Relaxed surfaces of Pd3Pb3Bi4 (Cmcm)

Miller indices refer to the conventional cell with roughly a = 4.7 Å, b = 32.7 Å, c = 6.7 Å. A slab's termination, or an adsorbate's site, needn't be the most stable one. Unless it was free, the lattice is the bulk crystal's, which may come from another functional.

A (010) slab (8 Bi, 6 Pb and 6 Pd atoms), relaxed in RPBE with the first 8 atoms held:
20
Lattice="4.8313 0 0 0 6.9291 0 0 0 29.5568" pbc="T T F"
Pb 0 0.102 6.339
Pb 0 3.373 6.344
Pb 2.416 3.499 8.608
Pb 2.416 6.882 8.604
Pd 0 1.73 8.794
Bi 0 3.472 11.143
Pd 2.416 5.197 11.134
Bi 0 6.922 11.143
Pd 0 1.733 13.631
Bi 2.416 3.468 13.611
Bi 2.416 6.927 13.611
Bi 0 0 16.076
Bi 0 3.467 16.076
Pd 2.416 5.198 16.091
Bi 2.416 0.036 18.583
Pd 0 1.733 18.611
Bi 2.416 3.431 18.583
Pd 2.416 5.198 20.791
Pb 0 0.023 21.096
Pb 0 3.443 21.096

A (010) slab with H added as an adsorbate (16 Bi, 1 H, 12 Pb and 12 Pd atoms), relaxed in RPBE with the first 16 atoms held:
41
Lattice="4.8313 6.9291 0 -4.8313 6.9291 0 0 0 29.5568" pbc="T T F"
Pb 0 0.102 6.339
Pb 0 3.373 6.344
Pb 0 7.031 6.339
Pb 0 10.302 6.344
Pb -2.416 3.499 8.608
Pb 2.416 3.499 8.608
Pb -2.416 6.882 8.604
Pb 2.416 6.882 8.604
Pd 0 1.73 8.794
Pd 0 8.659 8.794
Bi 0 3.472 11.143
Pd -2.416 5.197 11.134
Pd 2.416 5.197 11.134
Bi 0 6.922 11.143
Bi 0 10.401 11.143
Bi 0 13.851 11.143
Pd -0.003 1.729 13.623
Bi -2.416 6.937 13.578
Bi 2.415 6.934 13.593
Pd 0.003 8.658 13.623
Bi -2.415 10.382 13.606
Bi 2.416 10.388 13.624
Bi 0.013 3.489 16.048
Pd -2.416 5.207 16.05
Bi -0.014 10.416 16.049
Pd 2.416 5.214 16.052
Bi -4.824 6.933 16.052
Bi -0.007 6.933 16.052
Bi -2.417 7.026 18.521
Bi 2.413 7.002 18.493
Pd -0.017 1.748 18.59
Bi 2.417 3.485 18.62
Pd 0.016 8.677 18.596
Bi 2.416 10.387 18.552
Pd -2.412 5.256 20.716
Pd 2.41 5.381 20.809
Pb -0.023 3.529 21.033
Pb 0.023 10.464 21.033
Pb 0.082 0.138 21.166
Pb -0.1 7.082 21.184
H 2.352 6.701 21.78

A (010) slab with H added as an adsorbate (16 Bi, 1 H, 12 Pb and 12 Pd atoms), relaxed in RPBE with the first 24 atoms held:
41
Lattice="4.8313 6.9291 0 -4.8313 6.9291 0 0 0 29.5568" pbc="T T F"
Pb 0 0.023 5.978
Pb 0 3.441 5.978
Pb 0 6.953 5.978
Pb 0 10.37 5.978
Pd -2.416 5.197 6.276
Pd 2.416 5.197 6.276
Pd 0 1.733 8.464
Bi -2.416 6.964 8.484
Bi 2.416 6.964 8.484
Pd 0 8.662 8.464
Bi -2.416 10.359 8.483
Bi 2.416 10.359 8.483
Bi 0 0 10.997
Bi 0 3.465 10.997
Pd -2.416 5.197 10.966
Pd 2.416 5.197 10.966
Bi 0 6.929 10.997
Bi 0 10.394 10.997
Bi -2.416 3.464 13.442
Bi 2.416 3.464 13.442
Bi -2.416 6.93 13.442
Bi 2.416 6.93 13.442
Pd 0 1.732 13.473
Pd 0 8.661 13.473
Pd -2.416 5.168 15.933
Pd 2.416 5.185 15.914
Bi -0.008 6.896 15.874
Bi 0.008 13.825 15.874
Bi -0.018 3.443 15.951
Bi 0.018 10.372 15.951
Pd 0.02 1.717 18.316
Pd -0.02 8.646 18.316
Pb 2.416 3.581 18.42
Pb -2.416 6.926 18.412
Pb 2.416 6.964 18.37
Pb -2.416 3.577 18.5
Pb 0.045 6.335 20.41
Pb -0.045 13.264 20.41
Pb 0.355 2.593 21.036
Pb -0.355 9.522 21.036
H -2.416 9.278 21.218

A (010) slab with CO added as an adsorbate (16 Bi, 1 C, 1 O, 12 Pb and 12 Pd atoms), relaxed in RPBE with the first 16 atoms held:
42
Lattice="4.8313 6.9291 0 -4.8313 6.9291 0 0 0 29.5568" pbc="T T F"
Pb 0 0.102 6.339
Pb 0 3.373 6.344
Pb 0 7.031 6.339
Pb 0 10.302 6.344
Pb -2.416 3.499 8.608
Pb 2.416 3.499 8.608
Pb -2.416 6.882 8.604
Pb 2.416 6.882 8.604
Pd 0 1.73 8.794
Pd 0 8.659 8.794
Bi 0 3.472 11.143
Pd -2.416 5.197 11.134
Pd 2.416 5.197 11.134
Bi 0 6.922 11.143
Bi 0 10.401 11.143
Bi 0 13.851 11.143
Pd 0 1.732 13.616
Bi -2.416 3.466 13.623
Bi -2.416 6.927 13.623
Bi 2.415 6.941 13.612
Pd 0 8.661 13.616
Bi -2.416 10.381 13.612
Pd 2.415 5.196 16.032
Bi -0.025 3.469 16.054
Bi -4.807 6.922 16.054
Bi -0.026 6.923 16.054
Bi 0.024 10.398 16.055
Pd -2.416 5.195 16.157
Bi 2.414 6.996 18.476
Bi -2.418 10.322 18.476
Pd 0 1.727 18.55
Pd 0 8.663 18.551
Bi -2.414 3.481 18.715
Bi -2.415 6.908 18.715
Pd 2.42 5.195 20.641
Pb 0.126 3.394 21.069
Pd -2.416 5.196 21.142
Pb 0.124 6.996 21.071
Pb 4.71 7 21.078
Pb -0.122 10.319 21.078
C -2.412 5.188 23.068
O -2.408 5.18 24.227

A (010) slab (16 Bi, 12 Pb and 12 Pd atoms), relaxed in RPBE with the first 16 atoms held:
40
Lattice="4.8313 6.9291 0 -4.8313 6.9291 0 0 0 29.5568" pbc="T T F"
Pb 0 0.102 6.339
Pb 0 3.373 6.344
Pb 0 7.031 6.339
Pb 0 10.302 6.344
Pb -2.416 3.499 8.608
Pb 2.416 3.499 8.608
Pb -2.416 6.882 8.604
Pb 2.416 6.882 8.604
Pd 0 1.73 8.794
Pd 0 8.659 8.794
Bi 0 3.472 11.143
Pd -2.416 5.197 11.134
Pd 2.416 5.197 11.134
Bi 0 6.922 11.143
Bi 0 10.401 11.143
Bi 0 13.851 11.143
Pd 0 1.734 13.622
Bi -2.416 6.935 13.616
Bi 2.416 6.941 13.596
Pd 0 8.663 13.622
Bi -2.416 10.385 13.597
Bi 2.415 10.391 13.616
Pd 2.416 5.199 16.048
Bi 0.002 3.473 16.051
Pd -2.416 5.199 16.068
Bi 0.002 6.924 16.051
Bi -0.002 10.402 16.052
Bi -0.002 13.854 16.051
Pd 0 1.734 18.585
Bi -2.416 6.97 18.57
Bi 2.415 6.978 18.563
Pd 0 8.663 18.585
Bi -2.416 10.349 18.563
Bi 2.416 10.357 18.57
Pd -2.424 5.199 20.772
Pd 2.423 5.199 20.75
Pb 0.001 0.034 21.088
Pb -0.002 3.445 21.082
Pb -0.002 6.952 21.081
Pb 0.001 10.364 21.088
